La2Sc2Si2N (I4/mmm)

This crystal was built from La2Sc2Ge2N (I4/mmm; itself a constructed crystal) by replacing Ge by Si.

Our DFT code relaxed the cell in r2SCAN, with our DFT code's soft PAW datasets, plane waves to 500 eV, Gaussian smearing of 0.1 eV. A copy was also relaxed with the hybrid HSE06 (our DFT code).

Computing times, on virtual CPUs of a shared AMD EPYC server
Method | k-points | One run
r2SCAN (our DFT code) | 9×9×9 | 55 s on 1 CPU
rSCAN (VASP) | 9×9×9 | not given
MS-PBEl (VASP) | 9×9×9 | not given
HSE06 (our DFT code) | 7×7×7 | 42 s on 6 CPUs
One run is the wall time to compute the 7-atom cell from scratch, at fixed geometry with those k-points, plus any analysis of its bands, orbitals and charges, which differs between methods.

The resistivity is only the part that phonons cause in a perfect, ordered crystal, by the Boltzmann equation with harmonic phonons and no thermal expansion. In tests, half of 74 compounds measured 1.1 to 2 times r2SCAN's value, or 1.2 to 2.1 times PBEsol's, in part from their defects. A quarter measured more, carbides often several times as much, and a few about a third less than was computed. With a mean free path under about 3 nm a real metal's resistivity begins to saturate. That is left out, and may be why PBEsol puts titanium's and vanadium's about 25% high. Vanadium's is 60% high in r2SCAN, which makes its coupling too strong. The mean over directions is the inverse of the mean conductivity, and is near a polycrystal's value. HSE06 tends to make a metal's bands too wide and its moments too large, so a GGA is often nearer to measurement.

Property | r2SCAN | HSE06
Formation energy (eV/atom) | −1.217 | −1.207
Volume per atom (Å³) | 21.93 | 21.77
Resistivity from phonons at 300 K (mean over directions), in μΩ cm | 161 | n/a
Bulk modulus (GPa) | n/a | 87

It has no band gap in r2SCAN, and the states at the Fermi level are mainly La d and Sc d. It has none in HSE06 either. PBEsol in our DFT code disagrees on the resistivity from phonons at 300 K (mean over directions), giving 102 μΩ cm. PBEsol in the program GPAW has no result, as it didn't converge within the allowed steps.

At 0 K, r2SCAN finds no imaginary vibration in a supercell of 189 atoms.

data_La2Sc2Si2N
_symmetry_space_group_name_H-M 'I4/mmm'
_symmetry_Int_Tables_number 139
_cell_length_a 4.386
_cell_length_b 4.386
_cell_length_c 15.962
_cell_angle_alpha 90
_cell_angle_beta 90
_cell_angle_gamma 90
loop_
_atom_site_label
_atom_site_fract_x
_atom_site_fract_y
_atom_site_fract_z
N1 0 0 0
Sc1 0 0.5 0
Si1 0 0 0.3764
La1 0 0 0.1669